Relaxed point defects in AlGa2TlAs4 (I-4)

Each is one defect in a periodic cell, named by the atoms that it adds and removes. Nearby atoms may have rearranged, and its site needn't be the most stable one. Unless it was free, the lattice is the bulk crystal's, which may come from another functional.

One As vacancy (Al6As23Ga12Tl6, charge +3), relaxed in r2SCAN:
47
Lattice="2.908 -8.724 -5.7891 2.908 8.724 -5.7891 8.724 -2.908 5.7891" pbc="T T T"
Ga 5.83 -2.865 -8.667
Tl 8.717 -0.007 -8.683
As 4.451 -1.534 -7.157
As 10.289 -1.526 -7.16
As 7.189 1.56 -7.185
As 4.483 4.231 -7.163
As 7.155 -4.258 -7.117
Ga 5.836 0.023 -5.852
Al 2.949 -8.7 -5.767
Ga 5.775 -5.822 -5.796
Al 2.922 -2.886 -5.777
Al 8.755 -2.896 -5.835
Ga 5.805 5.787 -5.794
As 7.311 -1.411 -4.478
As 4.205 1.292 -4.481
As 10.149 1.392 -4.465
As 7.373 -7.125 -4.437
As 4.255 -4.461 -4.439
As 10.051 -4.423 -4.394
As 13.189 -1.36 -4.423
As 7.428 4.462 -4.433
As 4.287 7.166 -4.431
Ga 8.997 -0.28 -3.231
Tl 5.538 3.138 -3.185
Ga 2.919 -5.825 -2.915
Ga 8.759 -5.842 -2.863
Tl 5.831 -2.989 -2.905
Tl 11.635 -2.849 -2.853
Ga 2.855 0.003 -2.884
Ga 8.72 5.827 -2.847
As 10.113 -7.156 -1.352
As 7.371 -4.487 -1.38
As 4.227 -1.424 -1.443
As 1.55 1.37 -1.375
As 10.165 4.492 -1.402
As 9.992 -1.313 -1.321
Ga 8.781 -8.733 -0.026
Al 5.82 -5.841 -0.029
Ga 8.674 -2.952 -0.001
Al 11.622 0.026 -0.042
Al 5.444 -0.312 0.3
Ga 9.036 3.278 0.328
As 10.261 -4.256 1.352
As 7.192 -1.56 1.397
As 10.298 1.526 1.404
Tl 8.795 -5.843 2.905
Tl 8.707 0.022 2.933

One As vacancy (Al6As23Ga12Tl6, charge +1), loosely relaxed in r2SCAN:
47
Lattice="2.908 -8.724 -5.7891 2.908 8.724 -5.7891 8.724 -2.908 5.7891" pbc="T T T"
Ga 5.873 -2.93 -8.684
Tl 8.669 0.006 -8.688
As 7.304 -4.395 -7.29
As 4.474 -1.551 -7.167
As 10.258 -1.531 -7.195
As 7.157 1.58 -7.184
As 4.446 4.252 -7.189
Ga 5.819 -5.729 -5.862
Al 8.682 -2.918 -5.89
Al 2.937 -8.683 -5.803
Ga 5.751 0.077 -5.801
Al 2.957 2.922 -5.76
Ga 5.792 5.706 -5.713
As 4.245 -4.432 -4.474
As 7.313 -1.373 -4.5
As 10.109 1.411 -4.49
As 4.254 7.171 -4.455
As 7.316 -7.118 -4.438
As 10.022 -4.396 -4.403
As 13.177 -1.344 -4.445
As 4.355 1.451 -4.326
As 7.272 4.302 -4.295
Ga 8.863 -0.135 -3.14
Ga 2.908 0.046 -2.954
Ga 8.639 5.818 -2.97
Ga 2.915 -5.796 -2.932
Ga 8.712 -5.828 -2.887
Tl 5.797 -2.914 -2.933
Tl 11.633 -2.847 -2.861
Tl 6.356 2.28 -2.375
As 10.077 -7.155 -1.377
As 7.332 -4.446 -1.398
As 4.18 -1.432 -1.408
As 1.564 1.382 -1.391
As 10.126 4.539 -1.447
As 10.009 -1.267 -1.322
Ga 8.733 -8.737 -0.045
Al 5.767 -5.766 -0.009
Al 11.618 -5.778 -0.02
Ga 8.667 -2.907 -0.034
Al 5.529 -0.14 0.116
Ga 8.976 3.27 0.256
As 10.257 -4.219 1.323
As 7.139 -1.511 1.324
As 10.267 1.535 1.38
Tl 8.767 -5.809 2.869
Tl 8.691 -0.006 2.914

One As vacancy (Al6As23Ga12Tl6, charge -1), loosely relaxed in r2SCAN:
47
Lattice="2.908 -8.724 -5.7891 2.908 8.724 -5.7891 8.724 -2.908 5.7891" pbc="T T T"
Ga 5.849 -2.959 -8.719
Tl 8.677 -0.006 -8.657
As 7.333 -4.359 -7.247
As 4.492 -1.548 -7.166
As 10.28 -1.529 -7.167
As 7.159 1.583 -7.154
As 4.419 4.239 -7.153
Al 2.975 -8.647 -5.819
Ga 5.844 -5.714 -5.841
Al 8.718 -2.917 -5.814
Ga 5.746 0.088 -5.773
Al 2.939 2.896 -5.689
Al 8.661 2.966 -5.742
Ga 5.801 5.648 -5.662
As 10.087 -4.478 -4.485
As 4.243 -4.417 -4.455
As 7.296 -7.145 -4.415
As 7.34 -1.33 -4.446
As 13.195 -1.337 -4.434
As 10.151 1.444 -4.45
As 4.266 7.174 -4.448
As 4.41 1.47 -4.251
As 7.254 4.247 -4.18
Ga 8.914 -0.098 -3.069
Tl 11.616 -2.936 -2.952
Ga 2.907 -5.785 -2.9
Ga 8.718 -5.788 -2.924
Tl 5.779 -2.873 -2.899
Ga 2.914 0.041 -2.947
Tl 6.313 2.067 -1.951
As 10.094 -7.142 -1.408
As 7.315 -4.45 -1.39
As 4.109 -1.474 -1.362
As 1.58 1.435 -1.417
As 10.149 4.627 -1.417
As 10.066 -1.319 -1.322
Ga 8.656 2.904 -0.37
Al 5.555 0.004 -0.099
Ga 8.759 -8.709 -0.043
Al 11.62 -5.772 -0.029
Ga 8.642 -2.884 -0.04
As 7.096 -1.434 1.241
As 10.258 -4.205 1.308
As 10.226 1.625 1.251
Ga 5.782 -2.875 2.794
Tl 8.733 0.045 2.802
Tl 8.77 -5.72 2.94

One As vacancy (Al6As23Ga12Tl6, charge -2, atomic moments summing to 0.5 μB), loosely relaxed in r2SCAN:
47
Lattice="2.908 -8.724 -5.7891 2.908 8.724 -5.7891 8.724 -2.908 5.7891" pbc="T T T"
Ga 5.874 -2.98 -8.685
Tl 8.66 -0.005 -8.638
As 7.371 -4.43 -7.308
As 10.28 -1.557 -7.175
As 4.479 -1.536 -7.188
As 4.406 4.243 -7.151
As 7.139 1.581 -7.127
Ga 5.852 -5.702 -5.86
Al 8.682 -2.949 -5.85
Ga 5.714 0.065 -5.741
Al 2.941 2.866 -5.692
Al 8.677 2.983 -5.747
Ga 5.828 5.636 -5.677
As 4.235 -4.415 -4.457
As 10.087 -4.436 -4.466
As 7.366 -1.33 -4.506
As 10.136 1.404 -4.5
As 7.268 -7.138 -4.395
As 13.196 -1.354 -4.433
As 4.273 7.15 -4.446
As 4.445 1.507 -4.212
As 7.247 4.228 -4.181
Ga 2.93 0.06 -2.957
Ga 8.684 0.132 -2.996
Ga 2.902 -5.785 -2.894
Ga 8.72 -5.777 -2.93
Tl 11.565 -2.873 -2.896
Tl 5.801 -2.836 -2.941
Tl 6.606 1.806 -1.857
As 10.098 -7.147 -1.419
As 7.321 -4.432 -1.406
As 4.102 -1.472 -1.374
As 10.014 -1.231 -1.36
As 1.576 1.425 -1.412
As 10.147 4.606 -1.427
Ga 8.666 2.943 -0.279
Ga 8.761 -8.721 -0.052
Ga 8.663 -2.845 -0.068
Al 5.527 0.005 -0.07
Al 11.619 -5.761 -0.038
Al 0.064 0.051 -0.028
As 7.096 -1.436 1.247
As 10.25 -4.192 1.307
As 10.267 1.627 1.259
Ga 5.777 -2.893 2.778
Tl 8.745 0.051 2.786
Tl 8.736 -5.757 2.885

One As vacancy (Al6As23Ga12Tl6, charge -4, atomic moments summing to 0.5 μB), relaxed in r2SCAN:
47
Lattice="2.908 -8.724 -5.7891 2.908 8.724 -5.7891 8.724 -2.908 5.7891" pbc="T T T"
Ga 5.816 -2.958 -8.696
As 7.243 -4.271 -7.192
As 10.275 -1.555 -7.163
As 4.442 -1.527 -7.207
As 7.174 1.558 -7.161
As 4.442 4.285 -7.168
Ga 5.853 -5.758 -5.798
Ga 5.799 -0.023 -5.777
Al 2.925 2.867 -5.757
Al 8.682 -2.879 -5.739
As 10.114 -4.542 -4.574
As 7.398 -7.16 -4.451
As 13.182 -1.358 -4.451
As 4.27 -4.417 -4.414
As 7.45 -1.201 -4.357
As 10.061 1.34 -4.431
As 4.322 1.385 -4.41
As 4.265 7.162 -4.444
As 7.293 4.35 -4.325
Tl 11.498 -2.904 -2.968
Tl 5.837 -8.704 -2.932
Ga 2.899 -5.802 -2.895
Ga 8.731 -5.737 -2.937
Tl 5.85 -2.791 -2.916
Ga 2.966 0.008 -2.9
Tl 11.563 2.957 -2.91
Ga 8.745 5.771 -2.909
Ga 8.515 0.472 -2.545
Tl 6.102 2.381 -2.458
As 10.112 -7.157 -1.426
As 7.356 -4.428 -1.368
As 10.026 -1.277 -1.381
As 1.57 1.348 -1.353
As 4.357 -1.267 -1.298
As 9.973 4.36 -1.301
Ga 8.321 2.167 -0.35
Al 6.119 0.324 -0.174
Al 11.596 5.769 -0.055
Ga 8.728 -8.68 -0.036
Al 5.813 -5.783 0.028
Al 11.637 -5.8 -0.029
Ga 2.981 -2.928 0.013
Ga 8.739 -2.865 0.008
As 7.133 -1.515 1.321
As 10.276 1.547 1.298
As 10.289 -4.261 1.367
Tl 8.781 -0.032 2.833

One Ga vacancy (Al6As24Ga11Tl6, charge -3), relaxed in r2SCAN:
47
Lattice="2.908 -8.724 -5.7891 2.908 8.724 -5.7891 8.724 -2.908 5.7891" pbc="T T T"
Ga 5.815 -2.852 -8.671
Tl 8.615 0.123 -8.567
As 7.185 -4.257 -7.169
As 4.453 -1.501 -7.15
As 10.26 -1.526 -7.18
As 7.015 1.726 -7.222
As 4.626 4.107 -7.232
Ga 5.745 -5.744 -5.776
Al 2.982 -2.948 -5.774
Al 8.742 -2.9 -5.796
Ga 11.696 -0.076 -5.753
Ga 5.922 0.046 -5.817
Al 8.691 2.81 -5.801
Al 2.965 2.982 -5.815
Ga 5.705 5.769 -5.797
Al 14.462 -2.834 -5.737
As 7.384 4.458 -4.454
As 7.33 -7.172 -4.439
As 4.073 -4.648 -4.361
As 10.086 -4.442 -4.406
As 7.373 -1.393 -4.397
As 4.257 1.339 -4.442
As 10.123 1.345 -4.408
As 4.257 7.238 -4.41
As 13.378 -1.138 -4.324
Tl 5.688 -3.02 -3.026
Tl 11.764 -2.792 -3.022
Ga 8.698 -5.816 -2.893
Ga 2.907 -0.022 -2.894
Ga 8.759 -0.022 -2.885
Tl 5.814 2.912 -2.93
Ga 8.708 5.804 -2.883
Tl 11.718 2.788 -2.773
As 10.07 -7.156 -1.361
As 7.314 -4.468 -1.372
As 4.252 -1.406 -1.364
As 10.134 -1.37 -1.358
As 1.543 1.339 -1.374
As 7.362 1.348 -1.369
As 10.106 4.461 -1.373
Ga 8.738 -2.94 -0.022
Al 5.781 -0.01 -0.007
Ga 8.722 2.929 0.002
As 7.165 -1.565 1.35
As 10.272 -4.316 1.367
As 10.275 1.563 1.377
Tl 8.71 0.006 2.902

One Ga vacancy (Al6As24Ga11Tl6, charge -2, atomic moments summing to 0.6 μB), relaxed in r2SCAN:
47
Lattice="2.908 -8.724 -5.7891 2.908 8.724 -5.7891 8.724 -2.908 5.7891" pbc="T T T"
Ga 5.812 -2.857 -8.671
Tl 8.595 0.137 -8.648
As 7.184 -4.251 -7.176
As 4.437 -1.506 -7.16
As 10.247 -1.501 -7.191
As 4.638 4.084 -7.153
As 7.022 1.72 -7.131
Ga 5.744 -5.73 -5.788
Al 2.984 -2.967 -5.779
Al 8.736 -2.891 -5.811
Al 14.459 -2.83 -5.755
Ga 11.7 -0.073 -5.774
Ga 5.845 0.031 -5.787
Al 2.944 2.93 -5.785
Al 8.719 2.88 -5.773
Ga 5.77 5.781 -5.775
As 7.331 -7.15 -4.452
As 4.077 -4.66 -4.354
As 10.088 -4.43 -4.421
As 7.371 -1.376 -4.415
As 4.238 1.328 -4.397
As 10.117 1.327 -4.421
As 7.391 4.468 -4.412
As 4.236 7.221 -4.434
As 13.371 -1.142 -4.329
Tl 5.69 -3.015 -3.05
Tl 11.756 -2.79 -3.031
Ga 8.708 -5.804 -2.906
Ga 2.891 -0.039 -2.87
Ga 8.747 -0.022 -2.883
Tl 5.814 2.905 -2.911
Ga 8.725 5.823 -2.882
Tl 11.746 2.77 -2.833
As 10.067 -7.151 -1.37
As 7.326 -4.454 -1.389
As 4.268 -1.411 -1.369
As 10.125 -1.384 -1.364
As 1.543 1.345 -1.369
As 7.36 1.343 -1.362
As 10.118 4.438 -1.382
Ga 8.733 -2.941 -0.02
Al 5.783 -0.016 -0.001
Ga 8.722 2.923 -0.003
As 10.288 -4.322 1.357
As 7.176 -1.559 1.354
As 10.279 1.566 1.37
Tl 8.719 0.01 2.903

One Al vacancy (Al5As24Ga12Tl6, charge -3), relaxed in r2SCAN:
47
Lattice="2.908 -8.724 -5.7891 2.908 8.724 -5.7891 8.724 -2.908 5.7891" pbc="T T T"
Tl 8.633 -0.134 -8.79
Ga 5.907 -2.887 -8.741
Ga 5.707 2.877 -8.749
As 4.459 -1.553 -7.208
As 10.286 -1.51 -7.156
As 7.173 1.548 -7.229
As 4.451 4.277 -7.167
As 7.199 -4.258 -7.146
Ga 5.803 -5.869 -5.873
Al 8.765 -2.901 -5.798
Ga 5.821 0.002 -5.837
Al 8.703 2.873 -5.809
Ga 11.683 -0.008 -5.706
Ga 5.763 5.813 -5.692
As 13.328 -1.447 -4.619
As 4.119 7.24 -4.596
As 4.259 -4.481 -4.452
As 7.351 -7.189 -4.414
As 10.092 -4.463 -4.419
As 7.371 -1.362 -4.435
As 4.261 1.345 -4.445
As 10.079 1.381 -4.411
As 7.399 4.443 -4.43
Tl 11.727 -2.803 -3.018
Ga 8.735 -5.832 -2.893
Tl 5.778 -2.911 -2.907
Ga 8.729 0.002 -2.885
Tl 5.817 2.906 -2.913
Ga 2.877 0.078 -2.824
Tl 11.515 3.001 -2.774
Ga 8.755 5.737 -2.801
As 10.102 -7.183 -1.371
As 7.357 -4.468 -1.371
As 10.091 -1.386 -1.372
As 7.342 1.333 -1.355
As 4.247 -1.375 -1.34
As 1.461 1.221 -1.205
As 10.177 4.613 -1.173
Ga 8.75 2.95 -0.076
Al 11.634 -5.795 -0.007
Ga 8.72 -2.919 0.035
Al 5.809 -0.031 0.036
Al 11.625 0.018 -0.01
As 10.278 -4.273 1.41
As 7.173 -1.563 1.422
As 10.261 1.556 1.359
Tl 8.847 -0.074 2.977

One Al vacancy (Al5As24Ga12Tl6, charge -2, atomic moments summing to 0.6 μB), relaxed in r2SCAN:
47
Lattice="2.908 -8.724 -5.7891 2.908 8.724 -5.7891 8.724 -2.908 5.7891" pbc="T T T"
Tl 8.653 -0.098 -8.787
Ga 5.735 2.881 -8.754
Ga 5.864 -2.891 -8.736
As 7.199 -4.258 -7.156
As 4.444 -1.551 -7.193
As 10.293 -1.526 -7.157
As 7.175 1.551 -7.213
As 4.443 4.274 -7.176
Ga 5.796 -5.864 -5.883
Al 8.756 -2.903 -5.798
Ga 5.816 -0.001 -5.834
Al 8.711 2.879 -5.814
Ga 11.676 -0.006 -5.735
Ga 5.785 5.811 -5.75
As 13.314 -1.445 -4.595
As 4.153 7.219 -4.558
As 4.264 -4.478 -4.451
As 7.358 -7.18 -4.421
As 10.094 -4.462 -4.421
As 7.368 -1.358 -4.438
As 4.256 1.341 -4.44
As 10.087 1.383 -4.405
As 7.389 4.443 -4.422
Tl 11.712 -2.809 -3.005
Ga 8.738 -5.828 -2.901
Tl 5.793 -2.916 -2.913
Ga 8.731 0 -2.894
Tl 5.812 2.898 -2.916
Ga 2.861 0.087 -2.828
Tl 11.514 3.011 -2.781
Ga 8.767 5.735 -2.819
As 10.104 -7.189 -1.37
As 7.365 -4.468 -1.369
As 4.254 -1.366 -1.354
As 10.086 -1.38 -1.369
As 7.346 1.332 -1.359
As 1.446 1.203 -1.169
As 10.185 4.619 -1.142
Ga 8.743 2.948 -0.082
Al 11.625 -5.8 0.002
Ga 8.723 -2.92 0.032
Al 5.814 -0.029 0.032
Al 11.625 0.014 -0.008
As 10.274 -4.271 1.414
As 7.178 -1.561 1.423
As 10.249 1.548 1.358
Tl 8.847 -0.083 2.979

One Tl vacancy (Al6As24Ga12Tl5, charge -3), relaxed in r2SCAN:
47
Lattice="2.908 -8.724 -5.7891 2.908 8.724 -5.7891 8.724 -2.908 5.7891" pbc="T T T"
Ga 5.811 2.916 -8.662
Ga 5.889 -2.977 -8.598
As 7.368 -4.462 -7.366
As 10.259 -1.581 -7.176
As 4.478 -1.54 -7.145
As 7.179 1.551 -7.139
As 4.453 4.272 -7.131
Ga 5.887 -5.716 -5.873
Al 8.629 -2.974 -5.869
Al 2.91 -2.892 -5.789
Ga 11.599 -0.005 -5.796
Ga 5.735 0.082 -5.689
Al 2.988 2.835 -5.691
Al 8.653 2.991 -5.72
Ga 5.918 5.756 -5.728
As 7.376 -7.174 -4.466
As 10.07 -4.474 -4.47
As 4.262 -4.459 -4.431
As 13.18 -1.366 -4.43
As 7.396 -1.339 -4.45
As 10.042 1.356 -4.425
As 4.256 7.14 -4.438
As 4.481 1.573 -4.201
As 7.169 4.264 -4.243
Ga 2.995 0.093 -2.951
Ga 8.645 5.733 -2.973
Tl 5.806 -8.72 -2.925
Ga 8.717 -5.817 -2.908
Tl 5.815 -2.857 -2.911
Tl 11.601 -2.941 -2.895
Tl 11.624 2.906 -2.894
Ga 8.651 0.06 -2.806
As 7.175 1.542 -1.573
As 10.089 -7.182 -1.376
As 7.351 -4.461 -1.368
As 4.26 -1.331 -1.355
As 10.108 -1.333 -1.356
As 1.567 1.358 -1.361
As 10.049 4.451 -1.367
Al 5.906 0.061 -0.09
Ga 8.661 2.787 -0.076
Ga 8.73 -2.895 -0.01
As 10.291 -4.242 1.377
As 7.142 -1.559 1.352
As 10.309 1.563 1.355
Tl 8.749 -0.018 2.85
Al 8.726 -2.926 5.774

One interstitial As atom (Al6As25Ga12Tl6, charge +1), loosely relaxed in r2SCAN:
49
Lattice="2.908 -8.724 -5.7891 2.908 8.724 -5.7891 8.724 -2.908 5.7891" pbc="T T T"
Ga 5.877 -2.925 -8.665
Ga 5.867 2.843 -8.675
Tl 8.753 -0.102 -8.605
As 4.451 -1.611 -7.222
As 4.49 4.161 -7.151
As 7.2 -4.267 -7.149
As 10.312 -1.633 -7.073
As 7.191 1.486 -7.141
Al 3.129 -8.612 -5.756
Ga 5.847 -5.778 -5.787
Al 2.935 -2.947 -5.835
Ga 5.773 -0.045 -5.848
Ga 5.806 5.739 -5.772
Al 8.634 -2.864 -5.732
Ga 11.632 -0.057 -5.737
Al 8.687 2.861 -5.749
As 4.113 1.201 -4.561
As 7.284 -7.233 -4.388
As 4.252 -4.487 -4.437
As 13.224 -1.401 -4.421
As 7.267 -1.326 -4.419
As 10.057 1.316 -4.395
As 7.365 4.404 -4.372
As 4.314 7.143 -4.409
As 9.788 -4.446 -4.266
Tl 5.52 2.891 -3.177
Tl 11.642 -2.971 -2.958
Tl 5.766 -2.929 -2.909
Ga 2.847 -0.047 -2.869
Ga 8.642 0.014 -2.874
Ga 8.566 -5.935 -2.776
Ga 8.756 5.715 -2.794
As 10.606 4.631 -1.573
As 10 -1.42 -1.454
As 6.933 1.182 -1.525
As 4.173 -1.445 -1.375
As 1.617 1.473 -1.416
As 10.04 -7.213 -1.329
As 7.268 -4.483 -1.335
As 7.453 3.408 -0.696
Al 11.592 -0.116 -0.113
Ga 9.677 3.029 -0.098
Ga 8.675 -2.944 -0.02
Al 5.647 -0.122 0.066
As 10.318 -4.276 1.265
As 7.109 -1.612 1.358
As 10.433 1.395 1.433
Tl 8.935 -5.97 2.721
Tl 8.606 -0.018 2.86

One interstitial As atom (Al6As25Ga12Tl6, charge +3), relaxed in r2SCAN:
49
Lattice="2.908 -8.724 -5.7891 2.908 8.724 -5.7891 8.724 -2.908 5.7891" pbc="T T T"
Al 5.83 -0.005 -11.549
Tl 8.668 -0.013 -8.671
Ga 5.881 -2.857 -8.553
As 4.505 4.287 -7.177
As 7.184 -4.278 -7.092
As 4.458 -1.553 -7.09
As 10.242 -1.515 -7.124
As 7.175 1.552 -7.139
Al 2.903 -2.927 -5.755
Al 8.723 -2.875 -5.76
Ga 5.846 0.026 -5.77
Ga 11.615 -0.006 -5.766
Al 3.027 2.92 -5.821
Ga 5.811 -5.824 -5.744
As 7.457 4.541 -4.482
As 7.326 -7.204 -4.407
As 4.264 -4.47 -4.425
As 10.04 -4.448 -4.401
As 7.341 -1.364 -4.42
As 13.226 -1.313 -4.447
As 4.278 1.364 -4.43
As 10.104 1.379 -4.426
As 4.24 7.131 -4.414
Tl 5.728 3.114 -3.062
Tl 11.813 -3.035 -3.045
Ga 8.73 0.007 -2.971
Ga 2.944 -5.813 -2.873
Ga 8.691 -5.844 -2.914
Tl 5.79 -2.904 -2.919
Ga 2.915 0.02 -2.924
Ga 8.657 5.788 -2.755
As 7.329 -4.488 -1.435
As 4.226 -1.366 -1.425
As 10.147 -1.416 -1.412
As 7.306 1.428 -1.403
As 10.141 4.477 -1.38
As 10.012 -7.125 -1.316
As 1.615 1.295 -1.314
Al 5.84 -5.829 -0.017
Ga 8.734 -3.084 -0.042
Ga 2.909 -2.881 -0.014
Al 5.673 0.009 -0.043
Ga 8.715 3.056 -0.009
As 8.719 -0.009 0.121
As 7.116 -1.604 1.291
As 10.294 -4.283 1.38
As 10.298 1.574 1.352
Tl 8.749 -5.835 2.89
Tl 8.692 -0.033 3.193

One interstitial As atom (Al6As25Ga12Tl6, charge -1), loosely relaxed in r2SCAN:
49
Lattice="2.908 -8.724 -5.7891 2.908 8.724 -5.7891 8.724 -2.908 5.7891" pbc="T T T"
Tl 8.406 -0.024 -8.999
Ga 5.768 -2.893 -8.785
As 7.195 -4.216 -7.289
As 4.45 4.285 -7.33
As 4.488 -1.571 -7.187
As 7.286 1.503 -7.134
As 10.63 -1.933 -6.11
Ga 5.83 -5.777 -5.938
Al 2.966 2.945 -5.903
Al 2.965 -2.925 -5.805
Ga 5.812 0.007 -5.83
Al 8.555 -3.058 -5.598
Ga 11.841 0.113 -5.359
As 4.092 7.089 -4.706
As 7.312 -7.17 -4.585
As 7.332 4.378 -4.606
As 4.351 -4.461 -4.463
As 4.274 1.389 -4.497
As 7.331 -1.315 -4.406
As 9.961 -4.621 -4.275
As 13.46 -1.366 -4.267
As 10.21 1.537 -4.246
Tl 11.692 -2.956 -3.008
Ga 2.91 -0.012 -3.023
Ga 8.792 0.043 -2.957
Tl 5.848 2.906 -2.957
Tl 5.831 -2.906 -2.878
Ga 8.63 -6.033 -2.818
Ga 3.106 -5.781 -2.798
Tl 11.459 3.387 -2.499
As 7.82 -9.496 -2.379
As 10.184 -1.351 -1.505
As 1.552 1.365 -1.505
As 7.402 -4.489 -1.399
As 4.246 -1.343 -1.43
As 7.379 1.367 -1.438
As 10.126 -7.26 -1.304
As 9.445 5.048 -1.118
Ga 2.882 -2.971 -0.154
Ga 8.94 -2.973 -0.173
Al 5.834 -0.001 -0.094
Al 5.94 -5.887 -0.009
Ga 8.614 2.946 0.005
As 7.337 -1.61 1.062
As 10.298 -4.343 1.316
As 10.237 1.551 1.254
Ga 5.754 -2.813 2.453
Tl 8.662 -0.033 2.775
Al 8.668 -2.833 5.639

One interstitial As atom (Al6As25Ga12Tl6, charge -3), loosely relaxed in r2SCAN:
49
Lattice="2.908 -8.724 -5.7891 2.908 8.724 -5.7891 8.724 -2.908 5.7891" pbc="T T T"
Ga 5.851 -2.838 -8.739
As 10.196 -1.602 -7.255
As 7.14 -4.248 -7.191
As 7.22 1.639 -7.229
As 4.443 4.283 -7.23
As 4.585 -1.473 -7.128
Al 8.65 -2.841 -5.85
Ga 5.851 -5.869 -5.821
Ga 5.889 0.123 -5.827
Ga 11.506 -0.164 -5.734
As 7.462 -7.185 -4.463
As 4.276 -4.467 -4.549
As 10.088 -4.323 -4.533
As 4.3 1.446 -4.471
As 7.388 4.466 -4.541
As 4.325 7.194 -4.464
As 13.181 -1.44 -4.415
As 7.343 -1.294 -4.442
As 9.973 1.328 -4.364
Ga 9.019 -5.966 -3.025
Ga 2.907 -5.775 -2.994
Ga 2.924 0.045 -2.985
Tl 5.851 -8.653 -2.948
Tl 5.833 -2.949 -2.88
Tl 5.849 2.987 -2.921
Tl 11.653 -2.925 -2.836
Ga 8.645 0.021 -2.818
As 11.373 -6.915 -2.644
Tl 10.71 -9.356 -1.878
As 7.482 -4.53 -1.512
As 4.261 -1.319 -1.473
As 10.118 4.504 -1.479
As 10.074 -1.342 -1.364
As 1.667 1.32 -1.406
As 7.326 1.416 -1.338
As 9.315 -6.674 -0.638
Al 11.677 -5.947 -0.3
Al 5.906 -5.79 -0.069
Ga 2.921 -2.877 -0.088
Al 0.077 0.002 -0.073
Ga 8.784 3.012 -0.058
Ga 8.731 -2.962 -0.049
Al 5.821 -0.058 -0.041
Al 11.614 0.053 -0.023
As 10.412 -4.26 1.243
As 7.284 -1.512 1.268
As 10.283 1.639 1.332
Tl 8.767 -5.762 2.75
Ga 5.851 -2.868 2.739

One interstitial As atom (Al6As25Ga12Tl6, charge +2, atomic moments summing to 0.5 μB), loosely relaxed in r2SCAN:
49
Lattice="2.908 -8.724 -5.7891 2.908 8.724 -5.7891 8.724 -2.908 5.7891" pbc="T T T"
Al 5.832 -0.032 -11.526
Tl 8.68 -0.015 -8.672
Ga 5.858 -2.85 -8.541
As 4.513 4.268 -7.187
As 7.192 -4.276 -7.114
As 4.432 -1.516 -7.144
As 10.244 -1.525 -7.115
As 7.182 1.555 -7.146
Ga 5.851 -5.837 -5.762
Al 2.944 -2.918 -5.781
Al 8.734 -2.907 -5.756
Ga 5.841 -0.004 -5.797
Al 2.984 2.916 -5.837
Ga 11.623 -0.023 -5.741
As 4.283 -4.486 -4.453
As 4.271 1.356 -4.471
As 7.467 4.535 -4.491
As 7.355 -7.231 -4.422
As 10.096 -4.446 -4.411
As 7.364 -1.358 -4.432
As 13.215 -1.357 -4.432
As 10.097 1.36 -4.417
As 4.261 7.111 -4.409
Tl 5.731 3.085 -3.085
Ga 8.728 -5.847 -2.963
Ga 2.931 -0.007 -2.964
Ga 2.947 -5.824 -2.904
Tl 5.825 -2.927 -2.95
Tl 11.631 -2.863 -2.904
Ga 8.698 0.029 -2.925
Ga 8.658 5.79 -2.751
As 7.365 -4.508 -1.46
As 4.25 -1.384 -1.457
As 7.281 1.465 -1.475
As 10.055 -1.327 -1.35
As 10.165 4.472 -1.398
As 10.002 -7.12 -1.3
As 1.651 1.244 -1.301
Ga 8.748 -3.05 -0.077
Al 5.704 -0.001 -0.078
Al 5.867 -5.832 -0.031
Ga 2.925 -2.889 -0.036
Ga 8.742 3.048 -0.03
As 8.47 0.209 0.451
As 10.3 -4.293 1.339
As 7.087 -1.715 1.272
As 10.381 1.597 1.352
Tl 8.772 -5.844 2.865
Tl 8.698 -0.063 3.306

One interstitial As atom (Al6As25Ga12Tl6, charge -2, atomic moments summing to 0.5 μB), loosely relaxed in r2SCAN:
49
Lattice="2.908 -8.724 -5.7891 2.908 8.724 -5.7891 8.724 -2.908 5.7891" pbc="T T T"
Ga 5.792 -2.917 -8.739
As 10.225 -1.601 -7.285
As 7.24 1.639 -7.257
As 4.485 4.283 -7.263
As 7.156 -4.253 -7.191
As 4.581 -1.455 -7.147
Al 8.683 -2.84 -5.866
Ga 5.914 0.125 -5.859
Ga 5.856 -5.807 -5.797
Ga 11.588 -0.193 -5.804
Al 2.938 2.986 -5.847
As 4.275 -4.424 -4.537
As 10.084 -4.35 -4.548
As 13.234 -1.454 -4.454
As 7.37 -1.289 -4.47
As 4.312 1.434 -4.503
As 7.383 4.415 -4.539
As 7.426 -7.161 -4.446
As 10.01 1.297 -4.407
As 4.308 7.103 -4.448
Tl 5.818 -8.696 -2.982
Ga 2.932 -5.777 -3.015
Ga 8.844 -5.827 -2.977
Ga 2.932 0.071 -3.009
Tl 5.801 -2.855 -2.914
Tl 11.642 -2.93 -2.882
Tl 5.831 2.954 -2.922
Ga 8.668 0.018 -2.841
As 11.202 -6.747 -2.516
Tl 10.967 -9.29 -2.071
As 7.411 -4.416 -1.49
As 4.25 -1.272 -1.439
As 10.104 -1.329 -1.387
As 7.337 1.4 -1.355
As 10.106 4.467 -1.444
As 1.703 1.246 -1.305
As 9.309 -6.674 -0.594
Al 11.669 -5.846 -0.205
Al 5.919 -5.81 -0.075
Ga 2.943 -2.9 -0.093
Ga 8.756 -2.906 -0.044
Al 0.08 -0.084 -0.032
Al 5.829 -0.01 -0.016
Ga 8.797 2.928 -0.017
As 10.366 -4.236 1.282
As 7.201 -1.568 1.298
As 10.248 1.492 1.369
Tl 8.744 -5.79 2.773
Ga 5.809 -2.945 2.763
